Relaxed structures: P63/mmc Ta4AlC3(0001) on R-3c Al2O3(0001)

7 cells of Ta4AlC3(0001) on 3 of Al2O3(0001), with [41-50] along [10-10]; the film is strained by −0.3% and −0.3% in the plane and +0.4% along its normal. The learned potential PET-MAD placed the film on the substrate, for up to three pairs of terminations. DFT then relaxed up to 6 Å on each side of the interface, with the rest of the substrate held and the rest of the film rigid, and the same atoms of each slab alone.

The interface (55 Al, 21 C, 72 O and 28 Ta atoms), relaxed in r2SCAN+rVV10:
176
Lattice="0 8.2256 0 -7.1236 -4.1128 0 0 0 40.96" pbc="T T F"
Al -2.374 -1.37 6.638
Al -4.748 2.742 6.638
Al 0.001 2.742 6.638
O -6.32 -2.845 6.83
O -4.053 -1.332 6.83
O -6.249 0.062 6.83
O -1.5 0.062 6.83
O -3.945 1.268 6.83
O -6.427 2.781 6.83
O -1.678 2.781 6.83
O -3.874 4.175 6.83
O -1.571 5.381 6.83
Al -2.374 1.37 7.713
Al -4.749 5.483 7.713
Al 0 5.483 7.713
Al -4.749 0 7.976
Al 0 0 7.976
Al -2.374 4.112 7.976
O -5.489 -1.463 8.976
O -3.112 0.089 8.977
O -5.646 1.371 8.978
O -0.896 1.371 8.978
O -3.115 2.649 8.976
O -5.486 4.202 8.977
O -0.737 4.202 8.977
O -3.271 5.484 8.978
O -0.74 6.762 8.976
Al -4.749 2.741 9.852
Al 0 2.741 9.852
Al -2.374 6.854 9.852
Al -4.749 -2.742 10.309
Al -2.375 1.371 10.309
Al 0 5.484 10.309
O -6.396 -2.631 11.154
O -3.829 -1.371 11.154
O -6.396 -0.111 11.154
O -1.647 -0.111 11.154
O -4.022 1.482 11.154
O -6.203 2.742 11.154
O -1.454 2.742 11.154
O -4.022 4.001 11.154
O -1.647 5.595 11.154
Al -4.749 0 11.992
Al 0 0 11.992
Al -2.374 4.113 11.992
Al -2.374 -1.371 12.475
Al -4.749 2.742 12.475
Al 0 2.742 12.475
O -5.476 -1.259 13.313
O -3.295 0 13.313
O -5.476 1.26 13.313
O -0.727 1.259 13.313
O -3.102 2.853 13.313
O -5.669 4.113 13.313
O -0.92 4.113 13.313
O -3.102 5.372 13.313
O -0.727 6.966 13.313
Al -4.749 -2.742 14.151
Al -2.374 1.371 14.151
Al 0 5.484 14.151
Al -4.749 0 14.634
Al 0 0 14.634
Al -2.374 4.113 14.634
O -6.203 -2.742 15.472
O -4.022 -1.482 15.472
O -6.396 0.111 15.472
O -1.647 0.111 15.472
O -3.829 1.371 15.472
O -6.396 2.63 15.472
O -1.647 2.631 15.472
O -4.022 4.224 15.472
O -1.454 5.484 15.472
Al -2.374 -1.371 16.31
Al -4.749 2.742 16.31
Al 0 2.742 16.31
Al -4.749 -2.742 16.792
Al -2.374 1.371 16.792
Al 0 5.484 16.792
O -5.669 -1.371 17.63
O -3.102 -0.111 17.63
O -5.476 1.482 17.63
O -0.727 1.482 17.63
O -3.295 2.742 17.63
O -5.476 4.001 17.63
O -0.727 4.001 17.63
O -3.102 5.595 17.63
O -0.92 6.855 17.63
Al -4.734 0 18.468
Al -0.008 0.012 18.467
Al -2.382 4.1 18.468
Al -7.109 -1.357 18.948
Al -4.769 2.748 18.948
Al -2.369 6.835 18.948
O -6.378 -2.829 19.791
O -4.01 -1.285 19.792
O -1.466 -0.015 19.77
O -4.029 1.279 19.771
O -1.629 2.85 19.769
O -3.858 4.115 19.792
O -6.223 0.02 19.872
O -6.403 2.825 19.871
O -1.619 5.38 19.869
Al -4.748 -2.741 20.746
Al -2.374 1.372 20.716
Al 0 5.483 20.91
Al -4.752 0.088 21.065
Al -2.296 4.073 21.064
Al -0.073 8.179 21.064
O -3.162 0.127 21.846
O -0.903 1.309 21.845
O -3.056 2.678 21.851
O -5.304 -1.354 21.997
O -5.67 4.311 21.99
O -3.272 5.275 21.985
O -5.585 1.438 22.075
O -0.709 4.117 22.07
O -0.827 6.782 22.073
Al -7.007 -1.53 22.377
Al -2.569 -1.394 22.373
Al -4.672 2.924 22.375
Ta -6.411 -3.354 24.6
Ta -4.454 -1.005 24.588
Ta -2.369 1.37 24.578
Ta -3.384 4.34 24.601
Ta -5.449 1.897 24.666
Ta -0.378 3.762 24.672
Ta -1.292 6.667 24.663
C -6.128 -1.585 25.813
C -1.008 0.214 25.763
C -4.053 0.757 25.759
C -2.065 3.122 25.767
C -5.072 3.706 25.809
C -3.058 6.089 25.806
C -0.004 5.479 25.864
Ta -4.752 -2.744 27.089
Ta -2.709 -0.382 27.067
Ta -5.754 0.19 27.098
Ta -0.694 1.948 27.071
Ta -3.717 2.535 27.073
Ta -6.79 3.131 27.103
Ta -1.7 4.881 27.099
C -6.449 -3.328 28.424
C -4.409 -0.991 28.424
C -2.379 1.366 28.434
C -5.431 1.953 28.433
C -0.345 3.715 28.432
C -3.405 4.302 28.424
C -1.364 6.655 28.434
Ta -6.113 -1.578 29.751
Ta -1.025 0.185 29.751
Ta -4.078 0.772 29.751
Ta -2.042 3.123 29.751
Ta -5.096 3.71 29.751
Ta -0.007 5.473 29.751
Ta -3.06 6.06 29.751
C -2.723 -0.402 31.041
C -5.776 0.185 31.041
C -0.688 1.948 31.041
C -3.741 2.535 31.041
C -6.794 3.123 31.041
C -1.706 4.886 31.041
C -4.759 5.473 31.041
Ta -6.458 -3.339 32.24
Ta -4.422 -0.989 32.24
Ta -2.387 1.361 32.24
Ta -5.44 1.949 32.24
Ta -0.352 3.711 32.24
Ta -3.405 4.299 32.24
Ta -1.369 6.649 32.24
Al -6.111 -1.577 34.438
Al -1.023 0.186 34.438
Al -4.076 0.773 34.438
Al -2.041 3.123 34.438
Al -5.094 3.711 34.438
Al -0.005 5.474 34.438
Al -3.058 6.061 34.438

The strained slab of P63/mmc Ta4AlC3(0001) alone (7 Al, 21 C and 28 Ta atoms), relaxed in r2SCAN+rVV10:
56
Lattice="0 8.2256 0 -7.1236 -4.1128 0 0 0 23.04" pbc="T T F"
Ta -6.434 -3.323 6.627
Ta -4.399 -0.973 6.627
Ta -2.364 1.377 6.627
Ta -5.417 1.965 6.627
Ta -0.329 3.727 6.627
Ta -3.381 4.315 6.627
Ta -1.346 6.665 6.627
C -6.1 -1.565 7.79
C -1.011 0.198 7.79
C -4.064 0.785 7.79
C -7.117 1.373 7.79
C -2.029 3.136 7.79
C -5.082 3.723 7.79
C -3.047 6.073 7.79
Ta -2.707 -0.392 9.09
Ta -5.76 0.195 9.09
Ta -0.672 1.958 9.09
Ta -3.725 2.545 9.09
Ta -6.778 3.133 9.09
Ta -1.69 4.896 9.09
Ta -4.743 5.483 9.09
C -6.443 -3.329 10.432
C -4.407 -0.978 10.432
C -2.372 1.372 10.432
C -5.425 1.959 10.432
C -0.337 3.722 10.432
C -3.39 4.309 10.432
C -1.354 6.66 10.432
Ta -6.105 -1.572 11.75
Ta -1.017 0.19 11.75
Ta -4.07 0.778 11.75
Ta -2.035 3.128 11.75
Ta -5.088 3.715 11.75
Ta 0.001 5.478 11.75
Ta -3.052 6.066 11.75
C -2.715 -0.397 13.04
C -5.768 0.19 13.04
C -0.68 1.953 13.04
C -3.733 2.541 13.04
C -6.786 3.128 13.04
C -1.698 4.891 13.04
C -4.751 5.478 13.04
Ta -6.45 -3.334 14.239
Ta -4.415 -0.984 14.239
Ta -2.379 1.366 14.239
Ta -5.432 1.954 14.239
Ta -0.344 3.716 14.239
Ta -3.397 4.304 14.239
Ta -1.362 6.654 14.239
Al -6.103 -1.572 16.437
Al -1.015 0.191 16.437
Al -4.068 0.779 16.437
Al -7.121 1.366 16.437
Al -2.033 3.129 16.437
Al -5.086 3.716 16.437
Al -3.05 6.066 16.437

The interface (55 Al, 21 C, 72 O and 28 Ta atoms), relaxed in r2SCAN+rVV10:
176
Lattice="0 8.2256 0 -7.1236 -4.1128 0 0 0 40.96" pbc="T T F"
Al -2.374 -1.37 6.617
Al -4.748 2.742 6.617
Al 0.001 2.742 6.617
O -6.32 -2.845 6.81
O -4.053 -1.332 6.809
O -6.249 0.062 6.81
O -1.5 0.062 6.81
O -3.945 1.268 6.81
O -6.427 2.781 6.809
O -1.678 2.781 6.809
O -3.874 4.175 6.81
O -1.571 5.381 6.81
Al -2.374 1.37 7.693
Al -4.749 5.483 7.693
Al 0 5.483 7.693
Al -4.749 0 7.956
Al 0 0 7.956
Al -2.374 4.112 7.956
O -5.489 -1.463 8.956
O -3.112 0.089 8.957
O -5.646 1.371 8.958
O -0.896 1.371 8.958
O -3.115 2.649 8.956
O -5.486 4.202 8.957
O -0.737 4.202 8.957
O -3.271 5.484 8.958
O -0.74 6.762 8.956
Al -4.749 2.741 9.831
Al 0 2.741 9.831
Al -2.374 6.854 9.831
Al -4.749 -2.742 10.288
Al -2.375 1.371 10.288
Al 0 5.484 10.288
O -6.396 -2.631 11.134
O -3.829 -1.371 11.134
O -6.396 -0.111 11.134
O -1.647 -0.111 11.134
O -4.022 1.482 11.134
O -6.203 2.742 11.134
O -1.454 2.742 11.134
O -4.022 4.001 11.134
O -1.647 5.595 11.134
Al -4.749 0 11.972
Al 0 0 11.972
Al -2.374 4.113 11.972
Al -2.374 -1.371 12.455
Al -4.749 2.742 12.455
Al 0 2.742 12.455
O -5.476 -1.259 13.293
O -3.295 0 13.293
O -5.476 1.26 13.293
O -0.727 1.259 13.293
O -3.102 2.853 13.293
O -5.669 4.113 13.293
O -0.92 4.113 13.293
O -3.102 5.372 13.293
O -0.727 6.966 13.293
Al -4.749 -2.742 14.131
Al -2.374 1.371 14.131
Al 0 5.484 14.131
Al -4.749 0 14.613
Al 0 0 14.613
Al -2.374 4.113 14.613
O -6.203 -2.742 15.451
O -4.022 -1.482 15.451
O -6.396 0.111 15.451
O -1.647 0.111 15.451
O -3.829 1.371 15.451
O -6.396 2.63 15.451
O -1.647 2.631 15.451
O -4.022 4.224 15.451
O -1.454 5.484 15.451
Al -2.374 -1.371 16.289
Al -4.749 2.742 16.289
Al 0 2.742 16.289
Al -4.749 -2.742 16.772
Al -2.374 1.371 16.772
Al 0 5.484 16.772
O -5.669 -1.371 17.61
O -3.102 -0.111 17.61
O -5.476 1.482 17.61
O -0.727 1.482 17.61
O -3.295 2.742 17.61
O -5.476 4.001 17.61
O -0.727 4.001 17.61
O -3.102 5.595 17.61
O -0.92 6.855 17.61
Al 0 0 18.414
Al -2.375 4.112 18.408
Al -4.749 0 18.532
Al -7.111 -1.362 18.927
Al -2.389 -1.364 18.927
Al -4.747 2.726 18.927
O -6.36 -2.825 19.745
O -1.497 0.018 19.747
O -6.391 2.807 19.744
O -1.642 2.846 19.691
O -3.836 4.109 19.689
O -1.647 5.38 19.689
O -4.034 -1.243 19.898
O -6.182 0.002 19.898
O -4.032 1.242 19.9
Al -2.321 1.435 20.671
Al -4.719 5.403 20.665
Al -0.086 5.498 20.663
Al 0.001 0.001 20.992
Al -2.374 4.111 20.963
Al -4.749 -0.001 21.324
O -0.874 1.318 21.802
O -3.064 2.679 21.783
O -5.543 4.212 21.796
O -0.786 4.234 21.776
O -3.272 5.426 21.777
O -0.7 6.806 21.798
O -5.504 -1.368 22.43
O -3.184 0.03 22.422
O -5.552 1.337 22.437
Al -0.2 2.764 22.474
Al -4.633 2.906 22.473
Al -2.29 6.672 22.465
Al -5.186 -1.74 24.358
Al -3.026 0.447 24.362
Al -6.031 1.239 24.36
Al -1.023 2.934 24.77
Al -4.088 3.54 24.775
Al -7.113 4.097 24.772
Al -2.026 5.885 24.769
Ta -4.745 -0.006 26.72
Ta -6.749 -2.358 26.876
Ta -1.703 -0.56 26.882
Ta -2.713 2.332 26.856
Ta -5.776 2.908 26.883
Ta -0.662 4.714 26.855
Ta -3.735 5.292 26.853
C -3.405 -1.162 28.049
C -6.425 -0.585 28.046
C -4.416 1.737 28.049
C -2.369 4.108 28.041
C -1.336 1.189 28.068
C -5.421 4.673 28.069
C -0.357 6.47 28.072
Ta -5.078 -1.763 29.33
Ta -3.053 0.583 29.329
Ta -6.091 1.164 29.331
Ta -1.015 2.933 29.339
Ta -4.055 3.528 29.337
Ta -2.024 5.863 29.34
Ta -7.117 4.108 29.355
C -6.781 -2.357 30.666
C -1.693 -0.594 30.666
C -4.746 -0.006 30.666
C -2.711 2.344 30.666
C -5.764 2.931 30.666
C -0.675 4.694 30.666
C -3.728 5.282 30.666
Ta -3.388 -1.179 31.995
Ta -6.441 -0.591 31.995
Ta -1.352 1.171 31.995
Ta -4.405 1.759 31.995
Ta -2.37 4.109 31.995
Ta -5.423 4.697 31.995
Ta -0.335 6.459 31.995
C -5.085 -1.766 33.281
C -3.05 0.584 33.281
C -6.103 1.171 33.281
C -1.014 2.934 33.281
C -4.067 3.521 33.281
C -7.12 4.109 33.281
C -2.032 5.871 33.281
Ta -6.783 -2.353 34.487
Ta -1.695 -0.59 34.487
Ta -4.748 -0.003 34.487
Ta -2.713 2.347 34.487
Ta -5.766 2.935 34.487
Ta -0.677 4.697 34.487
Ta -3.73 5.285 34.487

The strained slab of P63/mmc Ta4AlC3(0001) alone (7 Al, 21 C and 28 Ta atoms), relaxed in r2SCAN+rVV10:
56
Lattice="0 8.2256 0 -7.1236 -4.1128 0 0 0 23.04" pbc="T T F"
Al -5.092 -1.775 6.562
Al -3.057 0.576 6.561
Al -6.11 1.164 6.562
Al -1.021 2.926 6.562
Al -4.075 3.513 6.562
Al -2.04 5.864 6.562
Al -0.003 8.214 6.562
Ta -6.787 -2.352 8.8
Ta -1.699 -0.589 8.8
Ta -4.752 -0.002 8.8
Ta -2.717 2.349 8.8
Ta -5.769 2.936 8.8
Ta -0.681 4.699 8.8
Ta -3.734 5.286 8.8
C -3.395 -1.178 10.007
C -6.448 -0.59 10.007
C -1.36 1.173 10.007
C -4.413 1.76 10.007
C -2.377 4.11 10.007
C -5.43 4.698 10.007
C -0.342 6.46 10.007
Ta -7.12 -4.105 11.289
Ta -5.085 -1.755 11.289
Ta -3.049 0.595 11.289
Ta -6.102 1.183 11.289
Ta -1.013 2.945 11.289
Ta -4.067 3.533 11.289
Ta -2.031 5.884 11.289
C -6.785 -2.352 12.616
C -1.697 -0.59 12.616
C -4.75 -0.002 12.616
C -2.714 2.348 12.616
C -5.767 2.935 12.616
C -0.679 4.698 12.616
C -3.732 5.286 12.616
Ta -3.391 -1.175 13.945
Ta -6.444 -0.587 13.945
Ta -1.356 1.176 13.945
Ta -4.409 1.763 13.945
Ta -2.374 4.113 13.945
Ta -5.426 4.701 13.945
Ta -0.338 6.463 13.945
C -5.089 -1.762 15.23
C 0 0 15.23
C -3.053 0.588 15.23
C -6.106 1.175 15.23
C -1.018 2.938 15.23
C -4.071 3.526 15.23
C -2.036 5.876 15.23
Ta -6.787 -2.349 16.437
Ta -1.699 -0.586 16.437
Ta -4.752 0.001 16.437
Ta -2.716 2.352 16.437
Ta -5.769 2.939 16.437
Ta -0.681 4.702 16.437
Ta -3.734 5.289 16.437
